Relaxed point defects in Cu2Ga2Se3S (C2)

Each is one defect in a periodic cell, named by the atoms that it adds and removes. Nearby atoms may have rearranged, and its site needn't be the most stable one. Unless it was free, the lattice is the bulk crystal's, which may come from another functional.

One S vacancy (Cu12Ga12S5Se18, charge +2), loosely relaxed in r2SCAN:
47
Lattice="3.6471 -8.3133 4.9467 3.6471 8.3133 4.9467 -4.9415 0 9.8861" pbc="T T T"
Se 1.26 -1.509 3.707
Se 1.232 4.097 3.751
Cu -0.484 -0.433 4.732
Se 3.59 -4.168 4.942
Cu 1.783 -2.706 5.73
Cu 1.885 2.785 5.674
Se 0.006 1.35 6.136
Ga 4.813 -5.289 6.598
Ga 4.228 -0.073 6.821
Ga 4.237 5.397 6.805
S 2.415 -1.377 7.417
S 2.414 4.119 7.414
Ga 0.601 -0.072 8.014
Ga 0.59 5.396 8.028
Ga 0.022 -5.297 8.227
Se -1.242 -1.485 8.672
Se 4.824 1.351 8.698
Se -1.309 4.064 8.685
Cu 3.04 -2.716 9.101
Cu -3.071 -0.018 9.06
Cu 2.948 2.79 9.159
Se 1.231 -4.172 9.892
Se 1.156 1.367 9.883
Se 1.089 6.883 9.878
Cu 5.312 -0.429 10.104
Cu -0.602 -2.766 10.631
Cu -0.68 2.787 10.638
Se -2.438 1.202 11.04
Se 3.568 -1.517 11.122
Se 3.597 4.099 11.082
Ga 1.709 -0.095 11.702
Ga 1.698 5.485 11.732
Ga 1.738 -5.662 11.765
S -0.056 -6.965 12.359
S -0.055 -1.424 12.361
S -0.056 4.115 12.359
Ga -1.85 -5.66 12.954
Ga -1.818 -0.09 13.014
Ga -1.812 5.486 12.989
Se 2.332 1.196 13.673
Cu 0.491 -2.768 14.093
Cu 0.58 2.787 14.079
Se -1.264 1.369 14.837
Se -1.204 6.884 14.842
Cu 2.963 -0.02 15.657
Se 1.196 4.065 16.034
Se 1.132 -1.485 16.051

One S vacancy (Cu12Ga12S5Se18, charge -2), loosely relaxed in r2SCAN:
47
Lattice="3.6471 -8.3133 4.9467 3.6471 8.3133 4.9467 -4.9415 0 9.8861" pbc="T T T"
Cu -0.785 0.614 3.621
Se 1.127 -1.377 3.734
Se 1.154 4.016 3.659
Se 3.597 1.299 5.016
Se 3.599 6.909 4.991
Se 3.686 -4.302 5.061
Cu 1.843 -2.787 5.62
Cu 1.791 2.842 5.65
Se -0.08 1.316 6.003
Ga 4.216 5.475 6.833
Ga 4.06 -6.227 6.889
Ga 4.245 -0.105 6.913
S 2.413 -1.453 7.414
S 2.414 4.113 7.417
Ga 0.763 -6.226 7.948
Ga 0.587 -0.1 7.921
Ga 0.613 5.481 7.999
Se -1.283 -1.462 8.638
Se -1.25 4.081 8.653
Se 4.914 1.311 8.832
Cu 2.982 -2.789 9.208
Cu -3.139 0.008 9.194
Cu 3.043 2.841 9.179
Se 1.135 -4.308 9.773
Se 1.238 1.299 9.82
Se 1.249 6.924 9.834
Cu -0.608 -2.806 10.55
Cu -0.503 2.817 10.583
Se 3.704 -1.378 11.094
Se -2.264 1.273 11.072
Cu 5.606 0.628 11.221
Se 3.673 4.015 11.174
Ga 1.723 -5.594 11.69
Ga 1.809 5.412 11.702
Ga 1.716 -0.141 11.77
S -0.056 -6.955 12.359
S -0.056 -1.532 12.359
S -0.056 4.158 12.355
Ga -1.836 -5.593 13.03
Ga -1.825 -0.139 12.952
Ga -1.921 5.41 13.016
Se 2.151 1.274 13.649
Cu 0.393 2.822 14.134
Cu 0.494 -2.807 14.169
Cu 3.032 0.007 15.523
Se 1.173 -1.463 16.079
Se 1.141 4.081 16.067

One S vacancy (Cu12Ga12S5Se18, charge -1, atomic moments summing to 0.8 μB), relaxed in r2SCAN:
47
Lattice="3.6471 -8.3133 4.9467 3.6471 8.3133 4.9467 -4.9415 0 9.8861" pbc="T T T"
Cu -0.788 0.552 3.63
Se 1.107 -1.362 3.734
Se 1.137 4.005 3.673
Se 3.632 1.314 4.989
Se 3.587 6.912 4.99
Se 3.669 -4.306 5.064
Cu 1.841 -2.777 5.625
Cu 1.805 2.829 5.653
Se -0.069 1.31 6.02
Ga 4.213 5.471 6.831
Ga 4.016 -6.133 6.903
Ga 4.245 -0.1 6.896
S 2.414 -1.437 7.414
S 2.415 4.108 7.417
Ga 0.809 -6.133 7.934
Ga 0.586 -0.097 7.937
Ga 0.615 5.474 7.998
Se -1.28 -1.469 8.649
Se -1.26 4.087 8.656
Se 4.904 1.304 8.818
Cu 2.984 -2.778 9.2
Cu -3.134 -0.006 9.177
Cu 3.028 2.823 9.179
Se 1.153 -4.311 9.77
Se 1.198 1.312 9.847
Se 1.255 6.922 9.834
Cu -0.601 -2.807 10.555
Cu -0.566 2.798 10.603
Se 3.723 -1.364 11.095
Se -2.37 1.281 11.082
Cu 5.613 0.564 11.213
Se 3.69 4.005 11.16
Ga 1.733 -5.604 11.7
Ga 1.815 5.411 11.715
Ga 1.724 -0.141 11.765
S -0.054 -6.958 12.36
S -0.057 -1.524 12.359
S -0.056 4.153 12.356
Ga -1.844 -5.606 13.021
Ga -1.835 -0.137 12.955
Ga -1.928 5.409 13.003
Se 2.255 1.279 13.638
Cu 0.456 2.802 14.113
Cu 0.488 -2.805 14.165
Cu 3.032 -0.008 15.54
Se 1.171 -1.468 16.069
Se 1.15 4.085 16.064

One Se vacancy (Cu12Ga12S6Se17, charge +2), relaxed in r2SCAN:
47
Lattice="3.6471 -8.3133 4.9467 3.6471 8.3133 4.9467 -4.9415 0 9.8861" pbc="T T T"
Ga 0.698 2.283 2.459
Se 1.225 -1.471 3.698
Se 1.165 4.15 3.784
Cu -0.621 0.022 4.183
Se 3.645 6.837 4.944
Cu 1.836 2.779 5.661
Cu 1.431 -2.454 5.794
Se -0.007 1.303 6.147
Ga 4.15 -0.133 6.811
Ga 4.172 5.408 6.824
S 2.338 -7.011 7.373
S 2.385 4.107 7.418
S 2.378 -1.424 7.473
Ga 0.571 -5.628 8.036
Ga 0.575 -0.079 8.05
Ga 0.591 5.457 8.038
Se -1.295 -1.456 8.679
Se 4.835 1.303 8.668
Se -1.29 4.057 8.706
Cu 2.978 2.776 9.123
Cu 2.932 -2.737 9.213
Cu -3.157 -0.039 9.206
Se 1.179 -4.216 9.887
Se 1.175 1.365 9.889
Se 1.177 6.909 9.889
Cu -0.573 -2.74 10.56
Cu 5.509 -0.039 10.569
Cu -0.628 2.775 10.648
Se 3.647 -1.454 11.097
Se -2.488 1.308 11.104
Se 3.64 4.052 11.067
Ga 1.78 -5.627 11.739
Ga 1.776 -0.08 11.728
Ga 1.762 5.455 11.739
S -0.029 -1.421 12.299
S 0.015 -7.01 12.401
S -0.033 4.106 12.354
Ga -1.82 5.407 12.95
Ga -1.802 -0.128 12.961
Se 2.359 1.303 13.629
Cu 0.91 -2.455 13.983
Cu 0.52 2.785 14.114
Se -1.294 1.331 14.83
Cu 2.978 0.023 15.592
Se 1.188 4.15 15.993
Se 1.131 -1.469 16.077
Ga 1.649 2.276 17.308

One Se vacancy (Cu12Ga12S6Se17, charge -2), loosely relaxed in r2SCAN:
47
Lattice="3.6471 -8.3133 4.9467 3.6471 8.3133 4.9467 -4.9415 0 9.8861" pbc="T T T"
Se 1.195 3.86 3.515
Se 1.368 -1.228 3.563
Cu -0.61 -0.01 4.174
Se 3.575 -4.174 4.935
Se 3.634 6.857 4.93
Se 3.617 1.332 4.981
Cu 1.824 -2.594 5.538
Cu 1.849 2.869 5.627
Ga 4.444 -6.243 6.218
Se -0.019 -4.123 6.197
Se -0.015 1.324 6.157
Ga 4.194 -0.072 6.811
Ga 4.227 5.54 6.88
S 2.37 -6.994 7.404
S 2.394 -1.441 7.443
S 2.43 4.13 7.446
Ga 0.638 -5.649 8.005
Ga 0.581 -0.104 8.037
Ga 0.58 5.359 8.115
Se 4.841 1.313 8.713
Se -1.403 -1.316 8.769
Se -1.265 3.911 8.851
Cu 3.069 -2.912 9.072
Cu 2.995 2.811 9.218
Cu -3.327 0.391 9.524
Se 1.166 -4.208 9.911
Se 1.208 1.295 9.933
Se 1.183 6.886 9.918
Cu -0.624 -2.695 10.63
Cu 5.44 -0.052 10.654
Cu -0.782 2.311 10.943
Se 3.655 -1.618 11.102
Ga 1.736 -5.647 11.801
Ga 1.816 -0.208 11.774
Ga 1.681 5.474 11.849
S -0.095 -6.938 12.403
S 0.033 -1.446 12.403
Ga -1.575 0.465 12.415
S -0.106 4.066 12.354
Ga -1.905 -5.549 12.955
Ga -1.959 5.359 12.987
Se 2.372 1.313 13.609
Cu 0.532 -2.836 14.131
Cu 0.475 2.752 14.134
Cu 3.002 0.026 15.585
Se 1.138 4.127 16.016
Se 1.149 -1.464 16.07

One Se vacancy (Cu12Ga12S6Se17, charge +1, atomic moments summing to 0.7 μB), relaxed in r2SCAN:
47
Lattice="3.6471 -8.3133 4.9467 3.6471 8.3133 4.9467 -4.9415 0 9.8861" pbc="T T T"
Ga 0.765 1.985 2.853
Se 1.229 -1.44 3.669
Cu -0.574 0.119 4.138
Se 3.65 1.306 4.95
Se 3.644 6.858 4.943
Cu 1.829 2.822 5.558
Cu 1.398 -2.443 5.753
Se 0.012 1.33 6.166
Ga 4.179 5.41 6.804
Ga 4.103 -0.133 6.863
S 2.267 -6.992 7.3
S 2.375 4.121 7.382
S 2.343 -1.459 7.463
Ga 0.568 -5.631 8.005
Ga 0.567 -0.087 8.048
Ga 0.605 5.482 8.036
Se 4.781 -4.129 8.638
Se 4.807 1.335 8.634
Se -1.287 -1.46 8.691
Se -1.251 4.071 8.723
Cu 2.958 2.789 9.098
Cu 2.9 -2.746 9.222
Cu -3.125 -0.028 9.284
Se 1.176 -4.249 9.889
Se 1.169 1.366 9.884
Se 1.181 6.964 9.887
Cu 5.476 -0.028 10.486
Cu -0.549 -2.745 10.559
Cu -0.615 2.79 10.676
Se 3.606 4.069 11.048
Se 3.641 -1.457 11.087
Se -2.431 -4.115 11.153
Se -2.466 1.334 11.151
Ga 1.783 -0.079 11.721
Ga 1.75 5.481 11.739
Ga 1.778 -5.637 11.773
S 0.009 -1.45 12.311
S -0.019 4.115 12.393
S 0.091 -6.988 12.475
Ga -1.749 -0.128 12.928
Ga -1.823 5.405 12.968
Se 2.346 1.323 13.607
Cu 0.946 -2.449 14.017
Cu 0.538 2.83 14.228
Cu 2.939 0.103 15.639
Se 1.122 -1.454 16.105
Ga 1.564 1.948 16.865

One Se vacancy (Cu12Ga12S6Se17, charge -1, atomic moments summing to 0.8 μB), loosely relaxed in r2SCAN:
47
Lattice="3.6471 -8.3133 4.9467 3.6471 8.3133 4.9467 -4.9415 0 9.8861" pbc="T T T"
Se 1.312 -1.334 3.603
Se 1.208 3.996 3.589
Cu -0.627 0.003 4.155
Se 3.58 -4.133 4.913
Cu 1.796 -2.641 5.605
Cu 1.874 2.805 5.6
Se -0.017 1.309 6.146
Ga 4.611 -5.838 6.427
Ga 4.179 -0.06 6.742
Ga 4.213 5.47 6.846
S 2.536 -6.951 7.342
S 2.392 -1.419 7.44
S 2.402 4.104 7.412
Ga 0.714 -5.683 7.967
Ga 0.562 -0.112 8.031
Ga 0.578 5.389 8.08
Se -1.388 -1.383 8.742
Se 4.786 1.312 8.679
Se -1.288 3.955 8.802
Cu 3.027 -2.829 9.131
Cu 2.907 2.776 9.211
Se 1.188 -4.247 9.894
Cu -2.97 0.53 9.899
Se 1.191 6.881 9.907
Se 1.037 1.329 9.96
Cu -0.603 -2.759 10.583
Cu 5.508 -0.004 10.616
Cu -1.276 2.162 10.866
Se 3.68 -1.531 11.093
Se 3.621 4.13 11.116
Ga 1.73 -5.67 11.801
Ga 1.798 -0.155 11.763
Ga 1.668 5.412 11.808
S 0.035 -1.485 12.345
S -0.171 4.023 12.296
Ga -1.762 0.128 12.412
S -0.048 -6.978 12.547
Ga -1.903 -5.601 12.971
Ga -1.886 5.452 12.99
Se 2.428 1.312 13.618
Cu 0.533 -2.793 14.116
Cu 0.496 2.761 14.078
Se -1.325 1.299 14.718
Se -1.202 6.923 14.847
Cu 3.049 0.063 15.649
Se 1.167 -1.428 16.05
Se 1.149 4.074 16.01

One Ga vacancy (Cu12Ga11S6Se18, charge -3), loosely relaxed in r2SCAN:
47
Lattice="3.6471 -8.3133 4.9467 3.6471 8.3133 4.9467 -4.9415 0 9.8861" pbc="T T T"
Se 1.177 3.998 3.595
Se 1.21 -1.457 3.743
Cu -0.687 0.032 4.171
Se 3.605 1.31 4.931
Se 3.722 -4.32 5.05
Cu 1.963 -2.817 5.612
Cu 1.825 2.9 5.595
Se 0.002 1.327 6.141
Ga 4.242 -0.09 6.791
Ga 4.223 5.488 6.815
S 2.411 -6.948 7.416
S 2.428 -1.433 7.404
S 2.424 4.129 7.419
Ga 0.655 -5.768 8.002
Ga 0.628 -0.099 7.999
Ga 0.594 5.431 8.016
Se -1.277 -1.445 8.664
Se 4.862 1.315 8.665
Se -1.276 4.073 8.7
Cu 3.073 -2.823 9.114
Cu -3.062 0.112 9.231
Cu 3.017 2.797 9.172
Se 1.166 -4.229 9.87
Se 1.202 1.326 9.889
Se 1.178 6.861 9.899
Cu -0.631 -2.767 10.602
Cu 5.474 0.03 10.669
Cu -0.674 2.701 10.663
Se 3.621 -1.491 11.079
Se 3.658 4.084 11.127
Se -2.587 1.397 11.162
Ga 1.745 -5.636 11.758
Ga 1.747 -0.13 11.766
Ga 1.744 5.402 11.769
S -0.06 -6.947 12.359
S -0.043 -1.454 12.363
S -0.082 4.13 12.358
Ga -1.875 -0.056 12.819
Ga -1.831 -5.523 13.047
Ga -1.976 5.4 13.05
Se 2.313 1.304 13.631
Cu 0.414 -2.8 14.129
Cu 0.453 2.779 14.1
Se -1.269 6.917 14.829
Cu 3.014 0.018 15.572
Se 1.139 4.086 16.025
Se 1.176 -1.47 16.053

One Ga vacancy (Cu12Ga11S6Se18, charge -2, atomic moments summing to 0.8 μB), loosely relaxed in r2SCAN:
47
Lattice="3.6471 -8.3133 4.9467 3.6471 8.3133 4.9467 -4.9415 0 9.8861" pbc="T T T"
Se 1.172 3.972 3.581
Se 1.211 -1.45 3.734
Cu -0.683 0.03 4.18
Se 3.606 1.323 4.938
Se 3.722 -4.327 5.066
Cu 1.971 -2.807 5.608
Cu 1.828 2.903 5.59
Se 0.005 1.329 6.145
Se 0.016 -4.211 6.173
Ga 4.239 -0.087 6.798
Ga 4.225 5.478 6.811
S 2.422 -6.966 7.412
S 2.433 -1.445 7.416
S 2.417 4.131 7.421
Ga 0.666 -5.757 7.979
Ga 0.624 -0.101 8.002
Ga 0.591 5.44 8.021
Se -1.278 -1.445 8.69
Se 4.853 1.317 8.674
Se -1.294 4.081 8.698
Cu 3.066 -2.847 9.13
Cu -3.084 0.087 9.237
Cu 3.015 2.801 9.178
Se 1.17 -4.245 9.867
Se 1.202 1.333 9.886
Se 1.175 6.871 9.9
Cu -0.611 -2.78 10.611
Cu -0.639 2.72 10.644
Cu 5.461 0.026 10.672
Se 3.619 -1.493 11.073
Se -2.54 1.403 11.126
Ga 1.738 -5.651 11.764
Ga 1.757 -0.11 11.771
Ga 1.744 5.419 11.774
S -0.073 -6.954 12.368
S -0.046 -1.433 12.355
S -0.077 4.132 12.359
Ga -1.879 -0.039 12.838
Ga -1.984 5.393 13.034
Ga -1.838 -5.524 13.051
Se 2.331 1.314 13.636
Cu 0.391 -2.801 14.113
Cu 0.462 2.776 14.096
Se -1.29 6.903 14.826
Cu 3.007 0.012 15.573
Se 1.163 -1.473 16.046
Se 1.148 4.081 16.024

One interstitial S atom (Cu12Ga12S7Se18, charge -2), loosely relaxed in r2SCAN:
49
Lattice="3.6471 -8.3133 4.9467 3.6471 8.3133 4.9467 -4.9415 0 9.8861" pbc="T T T"
Se 1.209 -1.525 3.903
Cu -0.626 0.017 4.208
Se 3.494 6.618 4.738
Cu 1.817 2.885 5.647
Cu 2.039 -2.76 5.758
Se 0.239 -4.294 6.132
Se -0.022 1.365 6.153
Ga 4.268 -0.051 6.755
Ga 4.206 5.585 6.829
Ga 4.337 -5.739 6.87
S 2.377 -7.019 7.414
S 2.421 -1.302 7.436
S 2.432 4.168 7.42
Ga 0.654 0.047 8.048
Ga 0.632 5.488 8.004
Ga 0.611 -5.709 8.062
Se -1.139 -1.39 8.646
Cu -3.28 -0.33 8.7
Se 4.892 1.317 8.668
Se -1.225 4.132 8.662
Se 4.3 -4.194 8.874
Cu 3.075 2.843 9.131
Cu 2.649 -2.578 9.272
Se 0.968 -4.19 9.94
Se 1.267 1.429 9.929
Se 1.256 6.883 9.892
Cu 5.534 -0.063 10.583
Cu -0.249 3.082 10.636
Cu -0.734 -2.628 10.691
Se -3.208 0.428 10.982
Se 3.589 -1.393 11.119
Ga 2.119 5.484 11.698
Ga 1.75 -5.583 11.755
Ga 1.734 -0.035 11.823
S -2.016 2.985 11.956
S -0.071 -6.906 12.315
S -0.073 -1.342 12.403
S 0.433 4.326 12.425
Ga -1.958 -0.039 12.919
Ga -2.185 5.012 12.918
Ga -1.856 -5.572 12.992
Se 2.385 1.26 13.736
Cu 0.559 -2.715 14.084
Cu 0.633 2.852 14.128
Se -1.294 1.417 14.801
Se -1.183 -4.242 14.857
Cu 3.046 -0.124 15.673
Se 1.139 -1.528 16.087
Se 1.121 4.156 16.095

One interstitial S atom (Cu12Ga12S7Se18, charge -1, atomic moments summing to 0.8 μB), loosely relaxed in r2SCAN:
49
Lattice="3.6471 -8.3133 4.9467 3.6471 8.3133 4.9467 -4.9415 0 9.8861" pbc="T T T"
Se 1.199 -1.525 3.799
Cu -0.639 -0.005 4.177
Se 3.553 6.727 4.845
Cu 1.761 2.86 5.625
Cu 2.051 -2.727 5.697
Se 0.299 -4.317 6.093
Se -0.041 1.317 6.139
Ga 4.197 0.022 6.721
Ga 4.383 -5.705 6.812
Ga 4.188 5.449 6.828
S 2.46 -7.025 7.381
S 2.401 -1.299 7.408
S 2.402 4.103 7.419
Ga 0.666 -5.737 8.012
Ga 0.616 0.015 8.045
Ga 0.625 5.463 8.003
Se -1.152 -1.464 8.634
Se 4.845 1.31 8.666
Se -1.236 4.1 8.683
Cu -3.231 -0.313 8.782
Se 4.242 -4.197 8.887
Cu 3.011 2.802 9.173
Cu 2.572 -2.578 9.29
Se 0.969 -4.253 9.939
Se 1.255 6.845 9.896
Se 1.198 1.397 9.954
Cu 5.52 -0.025 10.587
Cu -0.72 -2.687 10.671
Cu -0.295 3.124 10.728
Se -2.798 0.747 10.898
Se 3.602 -1.414 11.108
Ga 2.152 5.421 11.665
Ga 1.74 -5.633 11.777
Ga 1.73 -0.075 11.823
S -2.039 3.381 12.069
S -0.079 -6.955 12.337
S -0.053 -1.416 12.403
S 0.508 4.254 12.498
Ga -1.928 -0.121 12.901
Ga -1.875 -5.617 12.99
Ga -2.406 5.341 13.048
Se 2.452 1.212 13.71
Cu 0.552 -2.741 14.123
Cu 0.669 2.743 14.15
Se -1.341 1.436 14.732
Se -1.196 -4.247 14.827
Cu 3.062 -0.123 15.659
Se 1.085 -1.438 16.079
Se 1.133 4.097 16.077

One interstitial Se atom (Cu12Ga12S6Se19, charge -2), loosely relaxed in r2SCAN:
49
Lattice="3.6471 -8.3133 4.9467 3.6471 8.3133 4.9467 -4.9415 0 9.8861" pbc="T T T"
Se 1.246 -1.293 3.682
Se 2.029 2.764 3.731
Cu -0.584 0.178 4.163
Se 3.557 6.812 4.895
Cu 1.768 -2.668 5.593
Cu 2.135 2.446 6.105
Se -0.1 1.422 6.182
Ga 4.316 -5.578 6.715
Ga 4.225 5.564 6.825
Ga 4.462 -0.645 7.029
S 2.44 -6.872 7.357
S 1.989 -1.285 7.386
S 2.427 4.209 7.438
Ga 0.625 -5.584 7.918
Se 4.372 -2.91 7.963
Ga 0.282 -0.047 8.035
Ga 0.585 5.506 7.995
Se -1.481 -1.544 8.642
Se 4.863 1.212 8.681
Cu -3.339 -0.075 8.929
Cu 2.98 2.673 9.024
Cu 2.458 -2.482 9.277
Se 1.114 1.361 9.838
Se 1.354 6.892 9.822
Se 0.981 -4.17 9.881
Cu -0.696 2.784 10.528
Cu -0.74 -2.613 10.695
Cu 5.469 0.02 10.658
Se -2.539 1.236 10.698
Se 3.641 4.052 10.962
Se 3.548 -1.377 11.118
Ga 1.694 -5.529 11.738
Ga 1.745 5.359 11.676
Ga 1.656 -0.038 11.757
S -0.094 -6.888 12.251
S 0.006 3.984 12.329
S -0.184 -1.227 12.37
Ga -1.931 -5.633 12.934
Ga -1.843 5.286 12.877
Ga -1.994 0.411 12.989
Se 2.322 -4.124 13.592
Se 2.415 1.38 13.561
Cu 0.469 -2.578 14.075
Cu 0.495 2.694 14.188
Se -1.329 -4.133 14.745
Se -1.011 1.013 15.197
Cu 3.274 0.12 15.382
Se 1.617 -1.456 15.892
Se 1.095 4.129 16.041

One interstitial Se atom (Cu12Ga12S6Se19, charge -1, atomic moments summing to 0.7 μB), relaxed in r2SCAN:
49
Lattice="3.6471 -8.3133 4.9467 3.6471 8.3133 4.9467 -4.9415 0 9.8861" pbc="T T T"
Se 1.207 -1.396 3.664
Se 2.035 3.216 3.85
Cu -0.604 0.107 4.147
Se 3.556 6.854 4.907
Cu 1.799 -2.709 5.579
Se -0.126 1.374 6.149
Cu 1.994 2.463 6.084
Ga 4.327 -5.55 6.827
Ga 4.198 5.483 6.776
Ga 4.342 -0.551 6.911
S 2.011 -1.268 7.34
S 2.468 -6.873 7.379
S 2.415 4.169 7.466
Ga 0.635 -5.592 7.933
Se 4.287 -2.929 7.938
Ga 0.582 5.482 8.002
Ga 0.312 -0.012 8.056
Se 4.831 1.214 8.618
Se -1.456 -1.494 8.658
Se -1.293 4.124 8.662
Cu -3.287 -0.002 9.074
Cu 2.986 2.68 9.075
Cu 2.448 -2.413 9.282
Se 1.303 6.904 9.822
Se 1.027 -4.18 9.875
Se 1.125 1.361 9.875
Cu -0.744 -2.701 10.615
Cu 5.48 0.083 10.629
Cu -0.658 2.793 10.596
Se -2.488 1.257 10.929
Se 3.661 4.057 10.982
Se 3.593 -1.376 11.121
Ga 1.694 -5.548 11.74
Ga 1.791 5.409 11.676
Ga 1.706 -0.051 11.764
S -0.071 -6.915 12.309
S -0.08 -1.397 12.328
S 0.024 4.099 12.304
Ga -1.923 -5.653 12.927
Ga -1.858 -0.01 12.914
Ga -1.835 5.424 12.855
Se 2.396 1.393 13.569
Cu 0.501 -2.697 14.097
Cu 0.459 2.734 14.094
Se -1.31 -4.194 14.756
Se -1.153 1.081 14.974
Cu 3.231 0.141 15.421
Se 1.517 -1.397 15.853
Se 1.089 4.08 16.01

One interstitial Ga atom (Cu12Ga13S6Se18, charge +1), relaxed in r2SCAN:
49
Lattice="3.6471 -8.3133 4.9467 3.6471 8.3133 4.9467 -4.9415 0 9.8861" pbc="T T T"
Se 1.179 -1.467 3.744
Se 1.088 4.078 3.861
Cu -0.677 -0.014 4.238
Se 3.538 -4.24 4.946
Se 3.618 1.366 4.937
Cu 1.821 -2.705 5.686
Cu 1.826 2.787 5.724
Se -0.005 1.287 6.144
Ga 4.169 -0.027 6.826
Ga 4.249 5.435 6.815
Ga 4.128 -5.696 6.926
S 2.356 -7.029 7.44
S 2.413 -1.41 7.426
S 2.444 4.127 7.425
Ga 0.573 -5.652 8.005
Ga 0.592 -0.116 8.013
Ga 0.694 5.503 8
Se -1.201 4.073 8.535
Se -1.272 -1.46 8.695
Se 4.841 1.321 8.705
Cu -3.135 -0.019 9.14
Cu 2.926 -2.733 9.19
Cu 3.02 2.813 9.161
Se 1.146 -4.218 9.865
Se 1.256 1.3 9.864
Se 1.169 6.873 9.919
Cu -0.629 -2.772 10.605
Cu 5.505 -0.008 10.602
Cu -0.484 2.677 10.619
Se 3.647 -1.451 11.088
Se -2.53 1.222 11.108
Se 3.665 4.087 11.09
Ga 1.729 -5.7 11.67
Ga 1.775 -0.106 11.769
Ga 1.806 5.44 11.776
S -0.066 -1.405 12.312
S -0.05 -6.971 12.378
S 0.05 4.109 12.396
Ga -1.882 -5.665 12.913
Ga -1.871 -0.128 13.002
Ga -1.905 5.407 12.997
Se 2.358 1.302 13.63
Cu 0.482 -2.656 14.072
Cu 0.521 2.757 14.123
Se -1.292 6.858 14.827
Cu 3.048 0.06 15.552
Ga 1.219 -4.211 15.795
Se 1.175 4.081 16.024
Se 1.15 -1.32 16.063

One interstitial Ga atom (Cu12Ga13S6Se18, charge +2, atomic moments summing to 0.8 μB), relaxed in r2SCAN:
49
Lattice="3.6471 -8.3133 4.9467 3.6471 8.3133 4.9467 -4.9415 0 9.8861" pbc="T T T"
Se 1.195 -1.476 3.758
Se 1.168 4.078 3.771
Cu -0.657 -0.022 4.249
Se 3.565 -4.25 4.965
Se 3.63 1.357 4.951
Se 3.666 6.916 5.005
Cu 1.819 -2.717 5.709
Cu 1.829 2.799 5.689
Se 0.002 1.304 6.134
Ga 4.157 -0.053 6.835
Ga 4.257 5.426 6.836
Ga 4.085 -5.758 6.916
S 2.406 -1.411 7.444
S 2.438 4.126 7.409
S 2.326 -7.049 7.465
Ga 0.557 -5.645 8.013
Ga 0.582 -0.096 8.015
Ga 0.696 5.51 7.99
Se -1.212 4.078 8.535
Se -1.269 -1.465 8.691
Se 4.839 1.316 8.696
Cu -3.119 -0.013 9.128
Cu 2.993 2.797 9.145
Cu 2.977 -2.774 9.155
Se 1.177 -4.217 9.859
Se 1.214 1.328 9.885
Se 1.178 6.874 9.908
Cu -0.605 -2.774 10.602
Cu 5.468 0.005 10.609
Cu -0.573 2.697 10.633
Se 3.636 -1.467 11.066
Se -2.543 1.233 11.107
Se 3.657 4.072 11.073
Ga 1.726 -5.708 11.663
Ga 1.781 -0.102 11.765
Ga 1.81 5.45 11.758
S -0.063 -1.401 12.312
S -0.053 -6.985 12.361
S 0.008 4.134 12.404
Ga -1.876 -5.677 12.899
Ga -1.86 -0.129 13.019
Ga -1.826 5.493 13.075
Se 2.341 1.308 13.633
Cu 0.497 -2.659 14.067
Cu 0.504 2.772 14.127
Cu 3.052 0.035 15.538
Ga 1.176 -4.191 15.782
Se 1.19 4.089 16.023
Se 1.173 -1.374 16.085

S in place of one Cu atom (Cu11Ga12S7Se18, charge +1), loosely relaxed in r2SCAN:
48
Lattice="3.6471 -8.3133 4.9467 3.6471 8.3133 4.9467 -4.9415 0 9.8861" pbc="T T T"
S -0.275 0.576 3.739
Se 1.254 -1.56 3.762
Se 1.177 4.06 3.76
Se 3.621 1.307 4.968
Se 3.636 6.856 4.951
Cu 1.841 -2.83 5.723
Cu 1.869 2.79 5.723
Se 0.019 1.392 6.291
Ga 4.327 -5.508 6.716
Ga 4.207 -0.146 6.812
Ga 4.18 5.397 6.802
S 2.359 -6.761 7.093
S 2.405 -1.462 7.444
S 2.398 4.113 7.457
Ga 0.46 -5.618 8.065
Ga 0.581 -0.171 8.064
Ga 0.594 5.441 8.103
Se -1.31 -1.509 8.703
Se 4.801 1.303 8.663
Se -1.29 4.049 8.714
Cu 2.988 -2.776 9.187
Cu -3.143 -0.022 9.151
Cu 2.977 2.774 9.192
Se 1.178 -4.237 9.906
Se 1.169 1.321 9.897
Se 1.196 6.799 9.969
Cu 5.443 -0.037 10.539
Cu -0.628 -2.789 10.63
Cu -0.629 2.749 10.636
Se 3.628 -1.498 11.135
Se -2.495 1.287 11.063
Se 3.588 4.063 11.126
Ga 1.686 -5.655 11.804
Ga 1.759 -0.109 11.752
Ga 1.655 5.381 11.797
S -0.057 -1.417 12.339
S -0.093 -6.995 12.377
S -0.102 4.035 12.417
Ga -1.897 -5.657 12.944
Ga -1.86 -0.092 12.955
Ga -1.885 5.406 12.975
Se 2.358 1.23 13.682
Cu 0.574 -2.727 14.058
Cu 0.514 2.71 14.146
Se -1.274 -4.118 14.732
Cu 3.058 -0.082 15.61
Se 1.146 4.072 16.034
Se 1.163 -1.492 16.053

S in place of one Ga atom (Cu12Ga11S7Se18, charge +1), loosely relaxed in r2SCAN:
48
Lattice="3.6471 -8.3133 4.9467 3.6471 8.3133 4.9467 -4.9415 0 9.8861" pbc="T T T"
Se 1.192 -1.442 3.73
Se 1.213 4.116 3.805
Cu -0.692 -0.019 4.266
Se 3.645 1.327 4.964
Cu 1.854 -2.746 5.65
Cu 1.857 2.832 5.666
Se -0.006 1.327 6.15
S 4.083 -5.88 6.763
Ga 4.227 -0.104 6.835
Ga 4.236 5.456 6.805
S 2.407 -1.417 7.419
S 2.43 4.134 7.423
S 2.243 -7.108 7.491
Ga 0.526 -5.633 8.04
Ga 0.597 -0.097 8.009
Ga 0.613 5.443 8.012
Se -1.277 -1.462 8.676
Se 4.846 1.32 8.696
Se -1.264 4.075 8.666
Cu 3.016 -2.784 9.139
Cu 2.993 2.789 9.147
Cu -3.095 0.032 9.186
Se 1.176 -4.211 9.885
Se 1.196 1.324 9.891
Se 1.142 6.869 9.901
Cu -0.617 -2.757 10.598
Cu 5.464 -0.015 10.629
Cu -0.553 2.804 10.603
Se -2.34 1.301 11.046
Se 3.618 -1.48 11.078
Se 3.639 4.083 11.09
Ga 1.737 -5.654 11.751
Ga 1.743 -0.116 11.768
Ga 1.756 5.441 11.757
S -0.065 -6.962 12.374
S -0.056 -1.45 12.356
S -0.047 4.125 12.374
Ga -1.872 -5.62 12.948
Ga -1.836 -0.107 12.974
Ga -1.856 5.455 12.969
Se 2.321 1.294 13.645
Cu 0.526 -2.773 14.096
Cu 0.481 2.786 14.121
Se -1.299 -4.124 14.78
Se -1.283 6.906 14.833
Cu 2.997 0.027 15.58
Se 1.16 -1.461 16.047
Se 1.169 4.095 16.023
